Relaxed point defects in Ag2HgSnS4 (Pmn21)

Each is one defect in a periodic cell, named by the atoms that it adds and removes. Nearby atoms may have rearranged, and its site needn't be the most stable one. Unless it was free, the lattice is the bulk crystal's, which may come from another functional.

One S vacancy (Ag12Hg6S23Sn6, charge +2), loosely relaxed in r2SCAN+rVV10:
47
Lattice="0 7.174 -6.7723 8.0028 0 -6.7723 -8.0028 -7.174 -6.7723" pbc="T T T"
Ag -2.003 -1.071 -17.04
S -0.089 -2.529 -16.19
S -2.045 1.24 -16.038
Hg -0.125 -2.579 -13.683
Ag -2.102 1.265 -13.559
Sn -4.031 -2.357 -13.456
Sn 3.996 4.828 -13.431
S 1.98 -1.203 -12.943
Ag 2.224 1.231 -12.881
S -6.008 -1.211 -12.666
S -2.06 -1.134 -12.721
S 5.974 6.027 -12.748
S -3.871 -4.597 -12.573
S 4.225 2.573 -12.641
S -0.003 2.278 -12.506
S -0.022 -4.795 -12.449
Ag 1.934 -1.06 -10.482
Sn -0.904 -4.139 -10.338
Ag -5.882 -1.894 -10.32
Ag -1.697 -1.366 -10.286
Sn 0.101 2.347 -10.078
Hg -3.404 2.856 -10.073
Ag 1.922 5.91 -10.117
Hg -4.353 -4.802 -10.027
Hg 4.056 2.646 -10.042
S -1.845 1.056 -9.345
S 5.974 1.095 -9.342
S 2.046 1.185 -9.275
S -0.06 4.595 -9.246
S -6.266 -6.071 -9.107
S 0.277 -2.483 -9.124
S -3.799 -2.388 -9.135
S 3.776 -2.244 -9.08
S 4.032 4.98 -9.095
Ag -1.929 1.131 -6.856
Ag 6.033 1.229 -6.873
Ag 2.212 1.244 -6.778
Sn -3.997 -2.402 -6.721
Hg -0.066 4.521 -6.664
Ag -5.945 -5.962 -6.603
Hg 0 -2.475 -6.498
S -2.107 -1.18 -5.855
S -4.014 -4.618 -5.762
S 2.078 -1.126 -5.843
S 0.092 2.181 -5.733
Ag -2.089 -1.348 -3.345
Sn -0.118 2.321 -3.335

One S vacancy (Ag12Hg6S23Sn6), loosely relaxed in r2SCAN+rVV10:
47
Lattice="0 7.174 -6.7723 8.0028 0 -6.7723 -8.0028 -7.174 -6.7723" pbc="T T T"
Ag -1.712 -1.213 -16.783
S -1.828 1.304 -16.274
S 1.773 1.269 -16.29
S 0.014 -2.662 -15.612
Ag -2.078 1.242 -13.749
Ag 1.979 1.192 -13.748
Ag -5.559 1.069 -13.56
Sn -3.949 -2.336 -13.45
Sn 3.984 4.809 -13.439
Hg -0.006 -3.231 -12.969
S -1.941 -1.18 -12.815
S 1.922 -1.208 -12.783
S 3.937 2.522 -12.674
S -3.882 -4.57 -12.555
S -5.957 -1.22 -12.614
S 5.964 5.959 -12.563
S -0.028 2.237 -12.5
Sn -0.029 -4.497 -10.476
Ag -1.966 -1.197 -10.306
Ag 2.015 -1.182 -10.266
Ag 2.027 5.898 -10.211
Ag -6.236 -1.258 -10.075
Sn -0.013 2.378 -10.088
Hg 3.942 2.597 -10.079
Hg -4.038 -4.658 -9.89
Hg -4.06 2.481 -9.933
S -1.948 1.189 -9.261
S 6.027 1.171 -9.33
S 0.003 4.66 -9.289
S -6.09 -6.055 -9.238
S 0.001 -2.398 -9.24
S -4.03 -2.216 -9.153
S 1.939 1.209 -9.248
S 4.016 -2.265 -9.085
S 4.079 4.951 -9.105
Ag 5.651 1.026 -6.885
Hg -0.044 -2.609 -6.705
Sn -4.054 -2.297 -6.727
Ag -1.996 1.288 -6.744
Ag 2.151 1.298 -6.734
Hg -0.019 4.602 -6.746
S 2.026 -1.151 -5.929
S -2.073 -1.149 -5.943
S -3.95 -4.535 -5.832
S 0.059 2.321 -5.625
Ag -1.97 -1.244 -3.457
Sn -0.005 2.408 -3.206

One S vacancy (Ag12Hg6S23Sn6, charge -2), relaxed in r2SCAN+rVV10:
47
Lattice="0 7.174 -6.7723 8.0028 0 -6.7723 -8.0028 -7.174 -6.7723" pbc="T T T"
Ag -2.019 -1.082 -16.928
S -0.008 -2.463 -16.319
S -1.885 1.197 -15.891
S 1.987 1.122 -15.838
Hg -0.145 -3.241 -13.558
Ag -1.583 -5.614 -13.472
Sn 4.027 4.905 -13.484
Sn -3.987 -2.304 -13.404
Ag -2.235 1.203 -13.357
Ag 2.093 1.239 -13.328
S -1.989 -1.215 -12.7
S 1.917 -1.226 -12.733
S -5.953 -1.038 -12.704
S 5.952 6.196 -12.724
S -3.869 -4.607 -12.601
S 4.093 2.65 -12.614
S -0.072 2.285 -12.443
Sn 0.094 -5.078 -10.466
Ag -1.821 -1.283 -10.193
Ag 1.991 -1.256 -10.24
Ag -5.922 -1.167 -10.152
Ag 1.978 6.057 -10.209
Sn 0.002 2.396 -10.038
Hg -4.119 2.46 -10.007
Hg 4.031 2.559 -10.002
Hg -3.933 -4.762 -9.935
S 0.09 -2.731 -9.416
S -1.933 1.154 -9.306
S 1.963 1.158 -9.308
S 6.109 1.197 -9.314
S -6.14 -5.948 -9.193
S 0.047 4.644 -9.199
S -3.926 -2.321 -9.097
S 4.066 -2.28 -9.128
S 3.964 4.913 -9.071
Hg -0.039 -2.662 -6.943
Ag -2.093 1.109 -6.782
Ag 2.201 1.25 -6.774
Sn -4.119 -2.364 -6.68
Hg 0.002 4.7 -6.55
Ag -6.634 -5.579 -6.521
S 2 -1.191 -5.952
S -4.262 -4.651 -5.86
S -2.068 -1.289 -5.919
S 0.02 2.247 -5.844
Ag -1.872 -1.196 -3.415
Sn 0.01 2.435 -3.422

One S vacancy (Ag12Hg6S23Sn6, charge -1, atomic moments summing to 0.7 μB), relaxed in r2SCAN+rVV10:
47
Lattice="0 7.174 -6.7723 8.0028 0 -6.7723 -8.0028 -7.174 -6.7723" pbc="T T T"
Ag -1.986 -1.157 -16.921
S 0 -2.503 -16.128
S 1.922 1.15 -15.956
S -1.873 1.191 -15.992
Hg -0.096 -3.157 -13.473
Sn 4.024 4.887 -13.471
Ag -1.546 -5.599 -13.396
Sn -3.996 -2.321 -13.421
Ag -2.187 1.213 -13.441
Ag 2.091 1.214 -13.413
S 1.916 -1.255 -12.777
S -1.963 -1.232 -12.76
S -5.954 -1.068 -12.683
S 5.96 6.167 -12.696
S -3.87 -4.618 -12.604
S 4.075 2.62 -12.619
S -0.052 2.276 -12.472
Sn 0.047 -4.966 -10.478
Ag 1.997 -1.261 -10.275
Ag -1.855 -1.259 -10.244
Ag -5.97 -1.2 -10.153
Ag 1.972 6.063 -10.199
Sn 0.002 2.392 -10.061
Hg -3.965 -4.747 -9.951
Hg -4.088 2.475 -10.007
Hg 4.015 2.54 -10.004
S 0.062 -2.684 -9.421
S 1.95 1.145 -9.309
S -1.936 1.155 -9.313
S 6.109 1.209 -9.211
S 0.033 4.645 -9.219
S -6.133 -5.958 -9.114
S -3.932 -2.312 -9.117
S 4.053 -2.278 -9.118
S 3.964 4.907 -9.081
Hg -0.026 -2.643 -6.913
Ag -2.069 1.132 -6.792
Ag 2.177 1.248 -6.78
Sn -4.086 -2.386 -6.699
Hg -0.01 4.688 -6.599
Ag -6.622 -5.568 -6.483
S -4.223 -4.669 -5.877
S -2.067 -1.271 -5.916
S 2.002 -1.186 -5.939
S 0.028 2.264 -5.773
Ag -1.892 -1.167 -3.407
Sn 0.012 2.414 -3.357

One S vacancy (Ag12Hg6S23Sn6, charge +1, atomic moments summing to 0.7 μB), relaxed in r2SCAN+rVV10:
47
Lattice="0 7.174 -6.7723 8.0028 0 -6.7723 -8.0028 -7.174 -6.7723" pbc="T T T"
Ag -1.971 -1.083 -16.905
S 0.053 -2.491 -16.192
S 1.856 1.169 -15.991
S -1.841 1.196 -15.898
Hg 0.005 -1.937 -13.772
Ag -5.501 0.962 -13.712
Sn -3.969 -2.442 -13.469
Ag 1.964 1.293 -13.497
Sn 3.996 4.806 -13.46
Ag -2.312 1.304 -13.401
S -5.938 -1.259 -12.704
S 4.021 2.527 -12.69
S -2.08 -1.141 -12.627
S 2.058 -1.104 -12.602
S 5.974 5.967 -12.643
S -3.827 -4.636 -12.51
S -0.115 2.272 -12.465
Sn -0.013 -4.802 -10.372
Ag -5.909 -1.105 -10.225
Ag 2.031 5.851 -10.207
Ag 1.903 -1.251 -10.084
Ag -1.891 -1.248 -10.106
Hg 3.942 2.516 -10.128
Sn -0.021 2.365 -10.05
Hg -3.919 -4.741 -9.858
Hg -4.09 2.484 -9.819
S 6.053 1.158 -9.388
S -6.063 -6.083 -9.343
S -1.954 1.157 -9.264
S 1.941 1.171 -9.261
S 0.001 -2.607 -9.236
S 0.028 4.635 -9.248
S -4.003 -2.316 -9.101
S 4.033 -2.26 -9.1
S 4.071 4.846 -9.104
Ag 5.569 0.969 -6.991
Ag -1.998 1.187 -6.756
Ag 2.235 1.275 -6.76
Hg 0.008 -2.565 -6.698
Sn -4.029 -2.35 -6.693
Hg -0.039 4.527 -6.7
S -2.065 -1.202 -5.9
S 2.047 -1.16 -5.92
S -4.227 -4.54 -5.711
S 0.082 2.209 -5.712
Ag -1.912 -1.271 -3.421
Sn 0.022 2.358 -3.3

One Ag vacancy (Ag15Hg8S32Sn8), relaxed in r2SCAN+rVV10:
63
Lattice="8.0028 7.174 -6.7723 8.0028 -7.174 -6.7723 -8.0028 -7.174 -6.7723" pbc="T T T"
Ag 6.08 -8.404 -16.975
Sn 8.01 -4.812 -16.886
Hg 3.997 -4.672 -16.852
S 6.062 -6.01 -16.064
S 4.053 -9.474 -15.882
Ag 2.009 -5.949 -13.555
Sn 4.001 -9.575 -13.459
Ag 5.962 -5.958 -13.54
Hg 8.014 -2.527 -13.485
Sn 12.031 -2.404 -13.46
Sn 3.99 -2.344 -13.46
Hg 0.025 -9.863 -13.427
Hg 0.136 -2.405 -13.382
S 2.129 -0.991 -12.764
S 2.051 -8.349 -12.699
S 5.968 -1.162 -12.696
S 10.08 -1.19 -12.672
S 13.962 -1.148 -12.714
S 5.94 -8.356 -12.646
S 3.987 -4.627 -12.648
S 0.238 -12.173 -12.498
S 8.01 -4.874 -12.486
S -0.011 -4.81 -12.508
Ag 1.989 -1.156 -10.274
Hg 3.956 2.487 -10.266
Ag -1.993 -8.368 -10.175
Ag 1.989 -8.422 -10.179
Ag 6.02 -1.203 -10.169
Ag 6.037 -8.421 -10.109
Sn -0.018 -4.79 -10.085
Sn 8.007 -4.807 -10.061
Hg 3.99 -4.66 -10.068
Ag 9.98 -1.275 -10.142
Sn 7.992 2.397 -10.079
Hg -4.153 -4.714 -9.956
S -0.014 -9.708 -9.284
S -1.958 -5.983 -9.278
S 1.924 -6.014 -9.298
S 6.038 -5.999 -9.277
S 0.058 -2.512 -9.269
S 6.027 1.204 -9.308
S 9.929 1.155 -9.309
S 7.974 -2.527 -9.242
S 1.941 1.187 -9.237
S -4.009 -9.494 -9.119
S 3.995 -9.546 -9.109
S 3.973 -2.295 -9.115
Ag 2.033 -5.957 -6.768
Ag 5.971 1.215 -6.787
Ag -2.109 -5.895 -6.731
Ag 6.112 -5.862 -6.741
Hg 0.012 -2.482 -6.695
Sn 4.019 -2.372 -6.693
Ag 2.085 1.243 -6.732
S -4.189 -4.691 -5.995
S 4.034 -4.654 -5.891
S 2.085 -1.167 -5.865
S 5.999 -1.2 -5.932
S 4.039 2.526 -5.79
S -0.012 -4.851 -5.731
Ag 1.976 -1.089 -3.327
S 0.035 -2.522 -2.463
S 1.858 1.207 -2.298
